Relaxed structures from a DFT study of Ir on Ga's site in GaN (P63mc)

They can include metastable forms and reference structures, such as a clean host or a free molecule. Learned potentials proposed many of the starting structures, and made any amorphous part.

A periodic cell (Ga77IrN78, net moment 2 μB), relaxed in HSE06:
156
Lattice="11.1438 -2.7574 5.1846 -1.592 -8.2721 10.3692 6.3679 -5.5148 -10.3692" pbc="T T T"
N 7.961 -6.445 -8.415
Ga 6.366 -7.354 -7.777
N 6.365 -7.352 -5.825
N 9.541 -7.355 -5.824
N 12.703 -7.356 -5.824
N 4.776 -4.596 -5.834
Ga 6.374 -9.188 -5.187
Ga 4.775 -6.434 -5.188
Ga 7.955 -6.432 -5.19
Ga 11.126 -6.434 -5.184
N 6.379 -9.184 -3.237
N 9.554 -9.19 -3.231
N 12.735 -9.192 -3.231
N 15.914 -9.202 -3.228
N 4.776 -6.435 -3.233
N 7.962 -6.429 -3.236
N 11.139 -6.432 -3.23
N 3.186 -3.682 -3.235
N 6.367 -3.678 -3.237
Ga 4.779 -10.073 -2.598
Ga 7.964 -10.109 -2.592
Ga 11.145 -10.111 -2.593
Ga 14.322 -10.116 -2.591
Ga 9.55 -7.351 -2.593
Ga 12.727 -7.355 -2.591
Ga 15.902 -7.363 -2.607
Ga 6.372 -7.346 -2.592
Ga 4.778 -4.598 -2.594
Ga 7.96 -4.593 -2.595
N 6.503 -12.94 -0.655
N 4.779 -9.96 -0.657
N 7.97 -10.107 -0.639
N 11.149 -10.109 -0.639
N 14.327 -10.11 -0.638
N 12.736 -7.353 -0.638
N 3.17 -7.326 -0.638
N 6.385 -7.328 -0.641
N 9.556 -7.349 -0.639
N 4.784 -4.6 -0.641
N 7.966 -4.587 -0.642
N 11.145 -4.595 -0.64
N 3.202 -1.863 -0.641
Ir 4.77 -11.958 -0.075
Ga 8.001 -11.943 0.006
Ga 11.161 -11.947 0.001
Ga 14.33 -11.946 -0.001
Ga 6.394 -9.164 0.004
Ga 9.559 -9.187 -0.001
Ga 12.737 -9.19 0.001
Ga 4.779 -6.435 -0.003
Ga 7.969 -6.422 0
Ga 11.146 -6.433 0
Ga 14.329 -6.435 -0.004
Ga 3.192 -3.69 -0.001
Ga 6.371 -3.677 -0.001
Ga 1.607 -0.952 0.004
N 4.772 -11.954 1.939
N 14.321 -11.941 1.95
N 9.55 -3.686 1.95
N 9.548 -14.706 1.951
N 7.969 -11.947 1.956
N 11.146 -11.947 1.956
N 3.177 -9.185 1.955
N 6.374 -9.188 1.955
N 9.553 -9.191 1.954
N 12.733 -9.189 1.953
N 1.587 -6.433 1.959
N 4.777 -6.436 1.953
N 7.961 -6.436 1.954
N 11.143 -6.435 1.954
N 3.185 -3.682 1.954
N 6.368 -3.678 1.954
Ga 6.381 -12.877 2.576
Ga 9.557 -12.869 2.594
Ga 12.736 -12.866 2.595
Ga 4.775 -10.097 2.575
Ga 7.962 -10.11 2.594
Ga 11.143 -10.109 2.594
Ga 14.324 -10.103 2.595
Ga 6.369 -7.351 2.594
Ga 9.552 -7.354 2.593
Ga 12.735 -7.352 2.592
Ga 3.182 -7.348 2.592
Ga 1.592 -4.595 2.592
Ga 4.777 -4.598 2.592
Ga 7.957 -4.602 2.596
Ga 11.144 -4.597 2.593
Ga 3.186 -1.844 2.592
Ga 6.36 -1.839 2.593
N 14.192 -15.7 4.534
N 6.365 -12.866 4.534
N 9.548 -12.867 4.549
N 12.729 -12.863 4.548
N 1.593 -10.111 4.545
N 4.774 -10.116 4.533
N 7.959 -10.11 4.548
N 11.139 -10.108 4.548
N 3.185 -7.354 4.545
N 6.362 -7.363 4.547
N 9.55 -7.357 4.548
N 12.732 -7.347 4.547
N 1.594 -4.595 4.545
N 4.772 -4.599 4.546
N 7.942 -4.623 4.547
N 11.142 -4.6 4.547
Ga 12.693 -14.699 5.192
Ga 4.774 -11.951 5.178
Ga 7.956 -11.947 5.182
Ga 11.137 -11.944 5.187
Ga 14.307 -11.921 5.189
Ga 3.184 -9.193 5.18
Ga 6.364 -9.198 5.182
Ga 9.549 -9.192 5.188
Ga 12.726 -9.181 5.187
Ga 1.597 -6.432 5.182
Ga 4.776 -6.436 5.183
Ga 7.952 -6.45 5.188
Ga 11.14 -6.437 5.186
Ga 3.184 -3.677 5.184
Ga 6.363 -3.679 5.182
Ga 9.535 -3.712 5.192
N 12.723 -14.704 7.142
N 7.959 -11.946 7.138
N 11.141 -11.946 7.142
N 3.186 -9.193 7.135
N 6.368 -9.195 7.139
N 9.551 -9.192 7.144
N 1.605 -6.43 7.132
N 4.781 -6.434 7.136
N 7.961 -6.44 7.143
N 11.141 -6.436 7.142
Ga 9.55 -12.867 7.775
Ga 12.733 -12.867 7.778
Ga 1.598 -10.119 7.776
Ga 4.776 -10.113 7.775
Ga 7.961 -10.109 7.782
Ga 11.14 -10.109 7.785
Ga 0.034 -7.37 7.77
Ga 3.194 -7.354 7.777
Ga 6.368 -7.356 7.776
Ga 9.552 -7.357 7.785
N 4.781 -10.113 9.728
N 7.967 -10.106 9.743
N 11.142 -10.108 9.745
N 3.218 -7.355 9.729
N 6.378 -7.354 9.729
N 9.556 -7.357 9.745
Ga 11.145 -11.953 10.367
Ga 7.963 -11.949 10.367
Ga 3.187 -9.193 10.365
Ga 6.366 -9.19 10.366
Ga 9.554 -9.191 10.394
N 11.147 -11.96 12.318
N 6.357 -9.187 12.318
N 9.553 -9.192 12.384
Ga 7.928 -10.127 12.956

A periodic cell (Ga77IrN78, charge +1, net moment 1 μB), relaxed in HSE06:
156
Lattice="11.1438 -2.7574 5.1846 -1.592 -8.2721 10.3692 6.3679 -5.5148 -10.3692" pbc="T T T"
N 7.975 -6.468 -8.417
Ga 6.37 -7.36 -7.773
N 6.369 -7.355 -5.818
N 9.56 -7.356 -5.821
N 12.743 -7.35 -5.819
N 4.772 -4.603 -5.82
Ga 6.364 -9.193 -5.177
Ga 9.555 -9.192 -5.181
Ga 7.967 -6.451 -5.176
Ga 4.774 -6.445 -5.18
Ga 11.148 -6.435 -5.183
N 6.364 -9.195 -3.214
N 9.554 -9.191 -3.227
N 12.74 -9.188 -3.228
N 15.917 -9.206 -3.231
N 4.777 -6.432 -3.23
N 7.962 -6.437 -3.225
N 11.148 -6.432 -3.229
N 3.184 -3.676 -3.232
N 6.369 -3.673 -3.245
Ga 4.772 -10.114 -2.587
Ga 7.965 -10.112 -2.594
Ga 11.146 -10.108 -2.59
Ga 14.321 -10.121 -2.589
Ga 9.556 -7.354 -2.59
Ga 12.736 -7.352 -2.591
Ga 15.895 -7.395 -2.574
Ga 6.368 -7.349 -2.595
Ga 4.775 -4.593 -2.596
Ga 7.96 -4.596 -2.594
N 6.381 -12.88 -0.643
N 4.768 -10.117 -0.59
N 7.963 -10.115 -0.634
N 11.145 -10.11 -0.637
N 14.326 -10.114 -0.634
N 9.552 -7.353 -0.636
N 12.738 -7.351 -0.64
N 3.181 -7.334 -0.645
N 6.366 -7.348 -0.637
N 4.78 -4.591 -0.643
N 7.959 -4.595 -0.641
N 11.142 -4.595 -0.638
N 3.192 -1.84 -0.645
Ga 4.787 -11.99 -0.031
Ga 7.968 -11.957 -0.003
Ga 14.327 -11.952 0.004
Ga 11.147 -11.95 -0.003
Ga 6.381 -9.183 -0.042
Ga 9.557 -9.19 -0.002
Ga 12.735 -9.19 -0.002
Ga 4.775 -6.423 -0.004
Ga 7.964 -6.43 -0.004
Ga 11.144 -6.434 0
Ga 14.325 -6.435 0.005
Ga 3.186 -3.676 -0.003
Ga 6.37 -3.674 -0.001
Ga 9.55 -3.676 -0.002
Ga 1.6 -0.934 -0.003
N 9.558 -14.71 1.954
N 4.826 -12.063 1.956
N 7.968 -11.96 1.953
N 11.148 -11.947 1.953
N 14.33 -11.947 1.966
N 6.369 -9.181 1.95
N 9.543 -9.193 1.953
N 12.731 -9.187 1.952
N 3.132 -9.091 1.953
N 1.57 -6.407 1.953
N 4.774 -6.42 1.952
N 7.956 -6.439 1.952
N 11.14 -6.435 1.953
N 3.187 -3.683 1.952
N 6.373 -3.674 1.953
N 9.552 -3.679 1.953
Ir 4.736 -10.146 2.49
Ga 6.429 -12.929 2.616
Ga 9.568 -12.875 2.592
Ga 12.735 -12.868 2.59
Ga 7.983 -10.137 2.604
Ga 11.145 -10.109 2.591
Ga 14.325 -10.101 2.585
Ga 9.551 -7.353 2.594
Ga 3.166 -7.27 2.613
Ga 6.358 -7.315 2.604
Ga 12.733 -7.349 2.591
Ga 1.582 -4.576 2.596
Ga 4.781 -4.581 2.594
Ga 7.961 -4.594 2.591
Ga 11.144 -4.598 2.591
Ga 3.2 -1.855 2.595
Ga 6.374 -1.838 2.594
N 14.326 -15.632 4.55
N 9.554 -12.868 4.546
N 1.587 -10.108 4.547
N 4.761 -10.126 4.489
N 7.958 -10.116 4.545
N 11.142 -10.107 4.545
N 6.362 -7.352 4.545
N 9.549 -7.354 4.546
N 12.734 -7.345 4.544
N 4.78 -4.593 4.548
N 7.958 -4.599 4.545
N 11.145 -4.596 4.546
N 6.38 -12.882 4.555
N 12.732 -12.864 4.55
N 3.181 -7.336 4.553
N 1.59 -4.589 4.552
Ga 12.739 -14.704 5.185
Ga 4.781 -11.985 5.178
Ga 7.966 -11.954 5.193
Ga 11.137 -11.943 5.182
Ga 14.303 -11.918 5.152
Ga 3.16 -9.171 5.175
Ga 6.38 -9.185 5.172
Ga 9.552 -9.188 5.187
Ga 12.727 -9.177 5.183
Ga 1.583 -6.423 5.191
Ga 4.776 -6.425 5.195
Ga 7.961 -6.434 5.187
Ga 11.141 -6.433 5.184
Ga 6.371 -3.675 5.186
Ga 9.551 -3.688 5.182
N 12.752 -14.695 7.143
N 7.958 -11.948 7.141
N 11.136 -11.939 7.137
N 3.189 -9.193 7.122
N 6.359 -9.197 7.12
N 9.543 -9.19 7.139
N 1.593 -6.435 7.142
N 4.778 -6.432 7.142
N 7.955 -6.44 7.139
N 11.133 -6.431 7.138
Ga 9.545 -12.868 7.78
Ga 12.697 -12.863 7.791
Ga 1.594 -10.112 7.772
Ga 4.775 -10.112 7.776
Ga 7.955 -10.11 7.776
Ga 11.135 -10.099 7.781
Ga 0.006 -7.359 7.771
Ga 3.188 -7.353 7.774
Ga 6.365 -7.357 7.776
Ga 9.548 -7.353 7.781
N 4.779 -10.11 9.726
N 7.958 -10.109 9.73
N 11.141 -10.107 9.735
N 3.189 -7.356 9.728
N 6.37 -7.356 9.73
N 9.551 -7.353 9.737
Ga 11.134 -11.945 10.372
Ga 3.188 -9.194 10.368
Ga 6.368 -9.192 10.37
Ga 9.548 -9.19 10.373
N 11.145 -11.952 12.322
N 6.371 -9.19 12.326
N 9.552 -9.192 12.335
Ga 7.957 -10.116 12.958

A periodic cell (Ga77IrN78, charge +2), relaxed in HSE06:
156
Lattice="11.1438 -2.7574 5.1846 -1.592 -8.2721 10.3692 6.3679 -5.5148 -10.3692" pbc="T T T"
N 7.954 -6.433 -8.419
Ga 6.367 -7.36 -7.771
N 6.368 -7.352 -5.82
N 9.553 -7.353 -5.826
N 12.735 -7.354 -5.824
N 4.77 -4.598 -5.82
Ga 6.368 -9.192 -5.184
Ga 4.773 -6.448 -5.179
Ga 7.964 -6.448 -5.178
Ga 11.143 -6.437 -5.186
N 6.37 -9.19 -3.222
N 9.554 -9.19 -3.231
N 12.738 -9.194 -3.232
N 15.923 -9.19 -3.233
N 4.776 -6.43 -3.228
N 7.96 -6.431 -3.23
N 11.143 -6.432 -3.233
N 3.183 -3.677 -3.227
N 6.368 -3.669 -3.246
Ga 4.776 -10.11 -2.616
Ga 7.969 -10.112 -2.602
Ga 11.144 -10.109 -2.591
Ga 14.321 -10.118 -2.589
Ga 9.552 -7.353 -2.593
Ga 12.718 -7.363 -2.591
Ga 15.858 -7.392 -2.565
Ga 6.369 -7.346 -2.601
Ga 4.773 -4.592 -2.592
Ga 7.962 -4.594 -2.592
N 6.373 -12.871 -0.636
N 4.776 -10.109 -0.623
N 7.967 -10.114 -0.637
N 11.145 -10.111 -0.638
N 14.327 -10.111 -0.637
N 9.552 -7.352 -0.639
N 12.736 -7.352 -0.64
N 3.184 -7.346 -0.637
N 6.369 -7.347 -0.636
N 4.778 -4.593 -0.641
N 7.958 -4.593 -0.642
N 11.143 -4.596 -0.639
N 3.187 -1.837 -0.641
Ga 4.775 -11.968 -0.076
Ga 6.386 -9.182 -0.076
Ga 7.969 -11.954 -0.008
Ga 14.326 -11.951 -0.001
Ga 11.145 -11.949 -0.005
Ga 9.561 -9.187 -0.008
Ga 12.735 -9.192 -0.002
Ga 4.777 -6.424 -0.007
Ga 7.968 -6.427 -0.009
Ga 11.143 -6.433 0
Ga 14.317 -6.44 0.015
Ga 3.184 -3.676 -0.004
Ga 6.369 -3.674 -0.001
Ga 1.594 -0.929 -0.008
N 7.96 -6.44 1.949
N 9.55 -14.71 1.952
N 7.962 -11.951 1.953
N 4.775 -11.938 1.958
N 11.142 -11.947 1.952
N 14.326 -11.947 1.961
N 3.19 -9.196 1.957
N 6.363 -9.196 1.956
N 9.547 -9.188 1.95
N 12.734 -9.188 1.953
N 1.588 -6.439 1.952
N 4.775 -6.433 1.953
N 11.142 -6.434 1.953
N 3.18 -3.678 1.95
N 6.369 -3.678 1.952
N 9.552 -3.68 1.951
Ir 4.776 -10.108 2.511
Ga 6.427 -12.908 2.618
Ga 9.567 -12.879 2.592
Ga 12.731 -12.871 2.58
Ga 8.025 -10.143 2.619
Ga 11.152 -10.111 2.589
Ga 14.326 -10.102 2.582
Ga 12.732 -7.351 2.594
Ga 3.178 -7.281 2.619
Ga 6.372 -7.282 2.619
Ga 9.558 -7.349 2.597
Ga 1.587 -4.587 2.594
Ga 4.775 -4.577 2.593
Ga 7.962 -4.588 2.591
Ga 11.143 -4.598 2.591
Ga 3.189 -1.845 2.592
Ga 6.367 -1.84 2.591
N 14.322 -15.628 4.548
N 6.374 -12.87 4.548
N 9.551 -12.868 4.545
N 12.73 -12.87 4.547
N 1.587 -10.114 4.55
N 4.776 -10.11 4.476
N 7.966 -10.113 4.549
N 11.144 -10.11 4.544
N 9.551 -7.353 4.547
N 12.736 -7.351 4.547
N 3.185 -7.347 4.55
N 6.368 -7.347 4.549
N 1.593 -4.594 4.547
N 4.776 -4.596 4.544
N 7.959 -4.596 4.544
N 11.144 -4.595 4.546
Ga 14.311 -11.938 5.108
Ga 12.727 -14.711 5.178
Ga 4.776 -11.995 5.19
Ga 7.969 -11.954 5.198
Ga 11.137 -11.945 5.178
Ga 3.143 -9.168 5.191
Ga 6.409 -9.167 5.191
Ga 9.564 -9.184 5.193
Ga 12.73 -9.184 5.178
Ga 1.581 -6.425 5.191
Ga 4.776 -6.422 5.2
Ga 7.972 -6.426 5.192
Ga 11.145 -6.433 5.185
Ga 3.185 -3.676 5.185
Ga 6.368 -3.677 5.184
Ga 9.552 -3.685 5.178
N 12.733 -14.707 7.138
N 7.961 -11.946 7.141
N 11.147 -11.945 7.135
N 3.191 -9.196 7.124
N 6.363 -9.194 7.124
N 9.552 -9.191 7.141
N 1.595 -6.437 7.141
N 4.777 -6.434 7.142
N 7.961 -6.436 7.14
N 11.141 -6.434 7.139
Ga 9.545 -12.871 7.78
Ga 12.671 -12.901 7.804
Ga 1.591 -10.113 7.777
Ga 4.777 -10.11 7.782
Ga 7.961 -10.11 7.78
Ga 11.137 -10.107 7.785
Ga 0.005 -7.357 7.768
Ga 3.188 -7.352 7.777
Ga 6.368 -7.351 7.78
Ga 9.552 -7.353 7.784
N 4.776 -10.11 9.726
N 7.958 -10.109 9.73
N 11.144 -10.111 9.735
N 3.185 -7.356 9.728
N 6.368 -7.355 9.73
N 9.552 -7.353 9.738
Ga 7.958 -11.948 10.365
Ga 11.129 -11.945 10.377
Ga 3.186 -9.194 10.368
Ga 6.367 -9.192 10.368
Ga 9.548 -9.191 10.37
N 11.145 -11.951 12.325
N 6.365 -9.193 12.323
N 9.551 -9.194 12.331
Ga 7.953 -10.115 12.95

A periodic cell (Ga77IrN78, charge -1, net moment 3 μB), relaxed in HSE06:
156
Lattice="11.1438 -2.7574 5.1846 -1.592 -8.2721 10.3692 6.3679 -5.5148 -10.3692" pbc="T T T"
N 7.953 -6.436 -8.413
Ga 6.367 -7.353 -7.78
N 6.366 -7.353 -5.825
N 12.728 -7.357 -5.822
N 9.549 -7.349 -5.823
N 4.773 -4.595 -5.821
Ga 6.369 -9.191 -5.191
Ga 4.777 -6.432 -5.183
Ga 7.955 -6.44 -5.172
Ga 11.141 -6.439 -5.174
N 6.359 -9.187 -3.248
N 9.564 -9.187 -3.248
N 12.739 -9.191 -3.23
N 15.918 -9.192 -3.231
N 4.774 -6.433 -3.229
N 7.959 -6.443 -3.219
N 11.144 -6.437 -3.221
N 3.183 -3.679 -3.229
N 6.365 -3.677 -3.22
Ga 4.78 -10.112 -2.594
Ga 7.962 -10.099 -2.604
Ga 11.143 -10.112 -2.593
Ga 14.329 -10.111 -2.593
Ga 6.365 -7.358 -2.584
Ga 9.553 -7.36 -2.581
Ga 12.735 -7.354 -2.588
Ga 15.918 -7.352 -2.593
Ga 4.774 -4.595 -2.587
Ga 7.961 -4.599 -2.592
N 6.23 -12.945 -0.704
N 7.962 -9.952 -0.703
N 4.773 -10.108 -0.64
N 11.152 -10.108 -0.64
N 14.332 -10.108 -0.637
N 3.18 -7.352 -0.637
N 12.74 -7.352 -0.634
N 6.352 -7.33 -0.633
N 9.57 -7.333 -0.632
N 4.771 -4.591 -0.634
N 7.967 -4.601 -0.637
N 11.149 -4.589 -0.642
N 3.182 -1.841 -0.641
Ga 4.769 -11.953 -0.003
Ga 11.151 -11.953 0
Ga 14.34 -11.948 0.003
Ga 3.187 -9.194 -0.002
Ga 6.37 -9.187 -0.002
Ga 9.553 -9.187 0.001
Ga 12.736 -9.193 0.001
Ga 4.769 -6.427 0.001
Ga 7.962 -6.441 -0.003
Ga 11.15 -6.424 0.002
Ga 14.328 -6.433 0.002
Ga 3.181 -3.67 -0.002
Ga 6.374 -3.686 0
Ga 1.585 -0.919 -0.003
Ir 7.959 -11.949 0.066
N 9.556 -14.709 1.958
N 4.769 -11.952 1.958
N 11.149 -11.952 1.96
N 14.33 -11.946 1.957
N 3.187 -9.192 1.954
N 6.368 -9.186 1.958
N 9.552 -9.187 1.961
N 12.733 -9.193 1.957
N 1.593 -6.433 1.953
N 4.773 -6.431 1.956
N 7.961 -6.434 1.955
N 11.146 -6.433 1.956
N 3.183 -3.672 1.953
N 6.371 -3.68 1.955
N 9.554 -3.676 1.955
N 7.959 -11.95 2.18
Ga 6.357 -12.873 2.618
Ga 9.56 -12.873 2.618
Ga 12.738 -12.868 2.592
Ga 4.784 -10.115 2.59
Ga 7.959 -10.101 2.618
Ga 11.137 -10.115 2.592
Ga 14.327 -10.11 2.593
Ga 3.185 -7.354 2.59
Ga 6.368 -7.352 2.589
Ga 9.554 -7.353 2.592
Ga 12.735 -7.354 2.593
Ga 1.594 -4.594 2.59
Ga 4.776 -4.591 2.588
Ga 7.963 -4.597 2.592
Ga 11.149 -4.593 2.597
Ga 3.182 -1.827 2.59
Ga 6.368 -1.84 2.591
N 14.299 -15.624 4.547
N 12.737 -12.867 4.549
N 1.595 -10.113 4.54
N 4.779 -10.113 4.546
N 3.186 -7.353 4.542
N 6.367 -7.351 4.544
N 9.549 -7.358 4.548
N 12.735 -7.356 4.548
N 1.596 -4.593 4.541
N 4.778 -4.593 4.538
N 7.958 -4.598 4.547
N 11.131 -4.619 4.548
N 6.349 -12.879 4.583
N 9.568 -12.878 4.583
N 7.957 -10.092 4.583
N 11.141 -10.111 4.551
Ga 12.724 -14.707 5.184
Ga 7.957 -11.95 5.169
Ga 4.771 -11.948 5.197
Ga 11.148 -11.949 5.194
Ga 3.186 -9.195 5.178
Ga 6.363 -9.186 5.196
Ga 9.551 -9.191 5.195
Ga 12.733 -9.193 5.183
Ga 1.595 -6.432 5.185
Ga 4.779 -6.43 5.177
Ga 7.959 -6.435 5.184
Ga 11.139 -6.441 5.184
Ga 3.189 -3.672 5.177
Ga 6.369 -3.678 5.184
Ga 9.554 -3.675 5.18
N 12.731 -14.707 7.14
N 7.958 -11.95 7.137
N 11.148 -11.946 7.147
N 3.183 -9.203 7.121
N 6.361 -9.188 7.149
N 9.554 -9.191 7.147
N 1.593 -6.433 7.132
N 4.786 -6.427 7.12
N 7.961 -6.434 7.137
N 11.143 -6.437 7.139
Ga 9.55 -12.867 7.773
Ga 12.739 -12.869 7.775
Ga 1.591 -10.107 7.775
Ga 4.77 -10.109 7.788
Ga 7.956 -10.113 7.774
Ga 11.146 -10.108 7.78
Ga -0.009 -7.357 7.764
Ga 3.195 -7.358 7.766
Ga 9.551 -7.352 7.776
Ga 6.365 -7.348 7.785
N 4.789 -10.135 9.737
N 7.961 -10.113 9.727
N 11.147 -10.107 9.73
N 3.323 -7.431 9.667
N 6.398 -7.35 9.735
N 9.559 -7.351 9.724
Ga 7.962 -11.949 10.368
Ga 11.148 -11.949 10.361
Ga 3.19 -9.193 10.368
Ga 6.367 -9.19 10.366
Ga 9.549 -9.189 10.361
N 11.145 -11.959 12.305
N 6.367 -9.192 12.323
N 9.542 -9.185 12.304
Ga 7.961 -10.107 12.964

A periodic cell (Ga77IrN78, charge +2), relaxed in HSE06:
156
Lattice="11.1438 -2.7574 5.1846 -1.592 -8.2721 10.3692 6.3679 -5.5148 -10.3692" pbc="T T T"
N 7.954 -6.434 -8.419
Ga 6.367 -7.361 -7.771
N 6.368 -7.352 -5.82
N 9.553 -7.354 -5.826
N 12.735 -7.354 -5.824
N 4.77 -4.598 -5.82
Ga 6.368 -9.193 -5.183
Ga 4.773 -6.448 -5.179
Ga 7.964 -6.449 -5.178
Ga 11.143 -6.437 -5.186
N 6.37 -9.191 -3.222
N 9.554 -9.191 -3.231
N 12.738 -9.194 -3.232
N 15.923 -9.19 -3.233
N 4.777 -6.431 -3.228
N 7.96 -6.431 -3.23
N 11.143 -6.432 -3.233
N 3.183 -3.677 -3.227
N 6.368 -3.669 -3.246
Ga 4.776 -10.111 -2.616
Ga 7.969 -10.112 -2.602
Ga 11.145 -10.11 -2.591
Ga 14.321 -10.118 -2.589
Ga 9.552 -7.353 -2.593
Ga 12.718 -7.364 -2.591
Ga 15.858 -7.393 -2.565
Ga 6.369 -7.346 -2.601
Ga 4.773 -4.593 -2.592
Ga 7.962 -4.594 -2.592
N 6.373 -12.871 -0.635
N 4.776 -10.11 -0.623
N 7.967 -10.114 -0.637
N 11.145 -10.111 -0.638
N 14.327 -10.111 -0.637
N 9.552 -7.353 -0.639
N 12.736 -7.353 -0.64
N 3.184 -7.346 -0.637
N 6.369 -7.347 -0.636
N 4.778 -4.594 -0.641
N 7.958 -4.594 -0.642
N 11.143 -4.596 -0.639
N 3.187 -1.838 -0.641
Ga 4.775 -11.969 -0.076
Ga 6.386 -9.182 -0.076
Ga 7.969 -11.955 -0.007
Ga 14.326 -11.951 -0.001
Ga 11.145 -11.95 -0.005
Ga 9.561 -9.188 -0.008
Ga 12.735 -9.192 -0.001
Ga 4.777 -6.425 -0.007
Ga 7.968 -6.428 -0.008
Ga 11.143 -6.434 0
Ga 14.317 -6.441 0.015
Ga 3.184 -3.676 -0.004
Ga 6.369 -3.675 -0.001
Ga 9.55 -3.676 -0.004
Ga 1.594 -0.929 -0.008
N 7.96 -6.44 1.949
N 9.55 -14.71 1.952
N 7.961 -11.951 1.953
N 4.775 -11.939 1.958
N 11.142 -11.948 1.952
N 14.326 -11.947 1.962
N 3.19 -9.196 1.957
N 6.363 -9.197 1.957
N 9.547 -9.188 1.95
N 12.734 -9.188 1.953
N 1.588 -6.439 1.952
N 4.775 -6.433 1.953
N 11.142 -6.435 1.953
N 3.18 -3.679 1.951
N 6.369 -3.679 1.952
N 9.552 -3.68 1.952
Ir 4.776 -10.108 2.511
Ga 6.427 -12.908 2.618
Ga 9.567 -12.88 2.592
Ga 12.731 -12.872 2.58
Ga 8.025 -10.143 2.619
Ga 11.152 -10.112 2.59
Ga 14.326 -10.102 2.582
Ga 12.732 -7.351 2.594
Ga 3.178 -7.281 2.62
Ga 6.372 -7.283 2.619
Ga 9.558 -7.349 2.597
Ga 1.587 -4.587 2.594
Ga 4.776 -4.578 2.593
Ga 7.962 -4.589 2.591
Ga 11.143 -4.598 2.591
Ga 3.189 -1.846 2.592
Ga 6.367 -1.841 2.591
N 14.322 -15.628 4.548
N 6.374 -12.871 4.549
N 9.551 -12.868 4.545
N 12.73 -12.871 4.547
N 1.587 -10.114 4.55
N 4.776 -10.111 4.476
N 7.966 -10.114 4.55
N 11.144 -10.111 4.544
N 9.552 -7.353 4.547
N 12.736 -7.352 4.547
N 3.185 -7.347 4.55
N 6.368 -7.347 4.549
N 1.593 -4.595 4.547
N 4.776 -4.597 4.544
N 7.959 -4.596 4.544
N 11.144 -4.596 4.546
Ga 14.311 -11.939 5.108
Ga 12.727 -14.711 5.178
Ga 4.776 -11.996 5.19
Ga 7.969 -11.954 5.198
Ga 11.137 -11.946 5.179
Ga 3.143 -9.169 5.191
Ga 6.409 -9.168 5.192
Ga 9.564 -9.185 5.193
Ga 12.73 -9.184 5.178
Ga 1.581 -6.425 5.191
Ga 4.776 -6.423 5.2
Ga 7.972 -6.426 5.192
Ga 11.145 -6.433 5.185
Ga 3.185 -3.676 5.185
Ga 6.368 -3.677 5.184
Ga 9.552 -3.685 5.178
N 12.733 -14.708 7.138
N 7.961 -11.947 7.141
N 11.147 -11.945 7.136
N 3.191 -9.196 7.124
N 6.363 -9.195 7.124
N 9.552 -9.192 7.142
N 1.595 -6.437 7.141
N 4.777 -6.435 7.142
N 7.961 -6.437 7.141
N 11.141 -6.434 7.139
Ga 9.545 -12.872 7.78
Ga 12.671 -12.901 7.805
Ga 1.591 -10.114 7.778
Ga 4.777 -10.11 7.782
Ga 7.961 -10.111 7.781
Ga 11.137 -10.108 7.786
Ga 0.005 -7.358 7.768
Ga 3.188 -7.353 7.777
Ga 6.368 -7.351 7.78
Ga 9.552 -7.354 7.784
N 4.776 -10.111 9.727
N 7.958 -10.109 9.731
N 11.144 -10.111 9.736
N 3.185 -7.357 9.729
N 6.368 -7.356 9.73
N 9.552 -7.353 9.738
Ga 11.129 -11.945 10.377
Ga 3.186 -9.194 10.368
Ga 6.367 -9.192 10.368
Ga 9.548 -9.191 10.37
N 11.145 -11.951 12.326
N 6.365 -9.193 12.324
N 9.551 -9.195 12.332
Ga 7.953 -10.116 12.95
